Relaxed structures: C2/m TaSb2(20-1) on Fm-3m TiN(100)

3 cells of TaSb2(20-1) on 9 of TiN(100), with [1-32] along [011]; the film is strained by +4.6% and −3.2% in the plane and +0.0% along its normal. The learned potential PET-MAD placed the film on the substrate, for up to three pairs of terminations. DFT then relaxed up to 6 Å on each side of the interface, with the rest of the substrate held and the rest of the film rigid, and the same atoms of each slab alone.

The interface (54 N, 36 Sb, 18 Ta and 54 Ti atoms), relaxed in r2SCAN+rVV10:
162
Lattice="-8.9787 0 0 -2.9929 -8.9787 0 0 0 40.32" pbc="T T F"
N -8.977 -5.986 6.883
N -5.984 -5.986 6.883
N -2.992 -5.986 6.883
N -8.977 -2.993 6.883
N -5.984 -2.993 6.883
N -2.992 -2.993 6.883
N -8.977 0 6.883
N -5.984 0 6.883
N -2.991 0 6.883
Ti -10.475 -7.485 7.065
Ti -7.482 -7.485 7.065
Ti -4.489 -7.485 7.065
Ti -7.482 -4.492 7.065
Ti -4.489 -4.492 7.065
Ti -1.496 -4.492 7.065
Ti -7.482 -1.499 7.065
Ti -4.489 -1.499 7.065
Ti -1.496 -1.499 7.065
N -10.475 -7.484 9.046
N -7.482 -7.484 9.046
N -4.49 -7.484 9.046
N -7.482 -4.491 9.046
N -4.49 -4.491 9.046
N -1.497 -4.491 9.046
N -7.483 -1.498 9.046
N -4.49 -1.498 9.046
N -1.497 -1.498 9.046
Ti -8.981 -5.988 9.066
Ti -5.988 -5.988 9.066
Ti -2.995 -5.988 9.066
Ti -8.981 -2.995 9.066
Ti -5.988 -2.995 9.066
Ti -2.995 -2.995 9.066
Ti -5.988 -0.002 9.066
Ti -2.995 -0.002 9.066
Ti -0.002 -0.002 9.066
Ti -10.478 -7.482 11.146
Ti -7.485 -7.482 11.146
Ti -4.492 -7.482 11.146
Ti -7.485 -4.49 11.146
Ti -4.492 -4.49 11.146
Ti -1.499 -4.49 11.146
Ti -7.485 -1.497 11.146
Ti -4.492 -1.497 11.146
Ti -1.499 -1.497 11.146
N -8.979 -5.987 11.176
N -5.986 -5.987 11.176
N -2.993 -5.987 11.176
N -8.979 -2.994 11.176
N -5.986 -2.994 11.176
N -2.993 -2.994 11.176
N -5.986 -0.001 11.176
N -2.993 -0.001 11.176
N -0.001 -0.001 11.176
N -10.479 -7.486 13.249
N -7.487 -7.486 13.248
N -7.484 -4.492 13.248
N -4.49 -4.492 13.248
N -1.499 -4.492 13.248
N -7.482 -1.498 13.248
N -4.493 -7.485 13.252
Ti -8.984 -5.988 13.286
Ti -5.987 -5.988 13.297
Ti -2.997 -5.994 13.292
Ti -8.977 -2.993 13.299
Ti -5.985 -2.995 13.285
Ti -2.993 -2.995 13.291
N -4.49 -1.498 13.251
N -1.498 -1.499 13.251
Ti -5.989 -0.004 13.297
Ti -2.998 -0.003 13.29
Ti -0.001 -0.003 13.292
Ti -10.481 -7.478 15.374
Ti -7.483 -7.477 15.379
Ti -4.492 -7.497 15.385
N -8.984 -5.99 15.392
N -5.987 -5.99 15.424
N -3.001 -5.994 15.413
Ti -7.483 -4.495 15.374
Ti -4.483 -4.49 15.376
Ti -1.506 -4.497 15.377
N -8.982 -2.999 15.42
N -5.983 -3.001 15.406
N -2.991 -2.997 15.409
Ti -7.488 -1.51 15.376
Ti -4.483 -1.514 15.38
Ti -1.508 -1.489 15.385
N -8.977 -0.007 15.42
N -5.99 -0.006 15.425
N -3.002 -0.004 15.416
N -7.503 -7.468 17.442
Ti -5.996 -5.98 17.447
Ti -8.961 -3.003 17.435
Ti -5.996 -0.013 17.443
Ti -6.011 -8.975 17.483
N -10.479 -7.484 17.477
N -4.513 -7.502 17.48
Ti -9.001 -5.993 17.464
Ti -3.015 -6.002 17.473
N -7.482 -4.494 17.468
N -4.479 -4.496 17.469
N -1.505 -4.506 17.464
Ti -5.971 -3.005 17.473
Ti -2.968 -3.006 17.478
N -7.474 -1.525 17.454
N -4.492 -1.522 17.471
N -1.485 -1.489 17.47
Ti -8.975 -0.005 17.469
Sb -6.966 -8.716 20.288
Sb -8.965 -5.719 20.294
Sb -2.109 -2.797 20.292
Sb -3.714 -6.287 20.363
Sb -5.798 -3.315 20.397
Sb -7.77 -0.353 20.387
Ta -6.357 -6.027 21.336
Ta -8.448 -3.054 21.333
Ta -1.402 -0.08 21.336
Ta -8.776 -7.803 22.323
Ta -1.805 -4.823 22.363
Ta -3.82 -1.803 22.362
Sb -2.527 -7.58 22.918
Sb -4.519 -4.567 22.944
Sb -6.538 -1.584 22.925
Sb -6.102 -8.065 23.378
Sb -8.098 -5.084 23.379
Sb -1.138 -2.091 23.385
Sb -8.663 -7.654 25.321
Sb -1.68 -4.661 25.321
Sb -3.675 -1.669 25.321
Sb -3.225 -8.146 25.648
Sb -5.221 -5.153 25.648
Sb -7.216 -2.16 25.648
Ta -5.955 -7.91 26.288
Ta -7.95 -4.917 26.288
Ta -0.966 -1.924 26.288
Ta -10.358 -6.697 27.423
Ta -3.375 -3.704 27.423
Ta -5.37 -0.711 27.423
Sb -4.103 -6.472 28.063
Sb -6.098 -3.479 28.063
Sb -8.094 -0.486 28.063
Sb -7.65 -6.953 28.392
Sb -9.646 -3.96 28.392
Sb -2.662 -0.967 28.392
Sb -10.209 -6.561 30.314
Sb -3.225 -3.568 30.314
Sb -5.221 -0.575 30.314
Sb -4.793 -7.069 30.758
Sb -6.788 -4.076 30.758
Sb -8.783 -1.083 30.758
Ta -7.529 -6.818 31.318
Ta -9.524 -3.825 31.318
Ta -2.54 -0.832 31.318
Ta -9.902 -8.598 32.327
Ta -2.919 -5.605 32.327
Ta -4.914 -2.612 32.327
Sb -3.637 -8.377 33.234
Sb -5.632 -5.384 33.234
Sb -7.628 -2.392 33.234
Sb -7.32 -8.897 33.48
Sb -9.315 -5.904 33.48
Sb -2.332 -2.911 33.48

The strained slab of C2/m TaSb2(20-1) alone (36 Sb and 18 Ta atoms), relaxed in r2SCAN+rVV10:
54
Lattice="-8.9787 0 0 -2.9929 -8.9787 0 0 0 26.88" pbc="T T F"
Sb -7.015 -8.786 6.833
Sb -9.011 -5.793 6.833
Sb -2.027 -2.8 6.833
Sb -3.735 -6.372 6.981
Sb -5.73 -3.379 6.981
Sb -7.726 -0.387 6.981
Ta -6.419 -6.119 7.931
Ta -8.414 -3.126 7.931
Ta -1.431 -0.133 7.931
Ta -8.771 -7.844 8.945
Ta -1.787 -4.851 8.945
Ta -3.782 -1.859 8.945
Sb -11.503 -7.626 9.446
Sb -4.52 -4.633 9.446
Sb -6.515 -1.64 9.446
Sb -6.107 -8.136 9.969
Sb -8.102 -5.143 9.969
Sb -1.119 -2.15 9.969
Sb -8.668 -7.724 11.902
Sb -1.684 -4.731 11.902
Sb -3.68 -1.738 11.902
Sb -3.23 -8.216 12.229
Sb -5.225 -5.223 12.229
Sb -7.22 -2.23 12.229
Ta -5.959 -7.98 12.869
Ta -7.954 -4.987 12.869
Ta -0.971 -1.994 12.869
Ta -10.362 -6.767 14.004
Ta -3.379 -3.774 14.004
Ta -5.374 -0.781 14.004
Sb -4.108 -6.542 14.644
Sb -6.103 -3.549 14.644
Sb -8.098 -0.556 14.644
Sb -7.655 -7.023 14.973
Sb -9.65 -4.03 14.973
Sb -2.667 -1.037 14.973
Sb -10.213 -6.631 16.895
Sb -3.23 -3.638 16.895
Sb -5.225 -0.645 16.895
Sb -4.797 -7.139 17.34
Sb -6.792 -4.146 17.34
Sb -8.788 -1.153 17.34
Ta -7.533 -6.888 17.899
Ta -9.528 -3.895 17.899
Ta -2.545 -0.902 17.899
Ta -9.907 -8.668 18.908
Ta -2.923 -5.675 18.908
Ta -4.918 -2.682 18.908
Sb -3.642 -8.447 19.814
Sb -5.637 -5.454 19.814
Sb -7.632 -2.461 19.814
Sb -7.324 -8.967 20.061
Sb -9.32 -5.974 20.061
Sb -2.336 -2.981 20.061
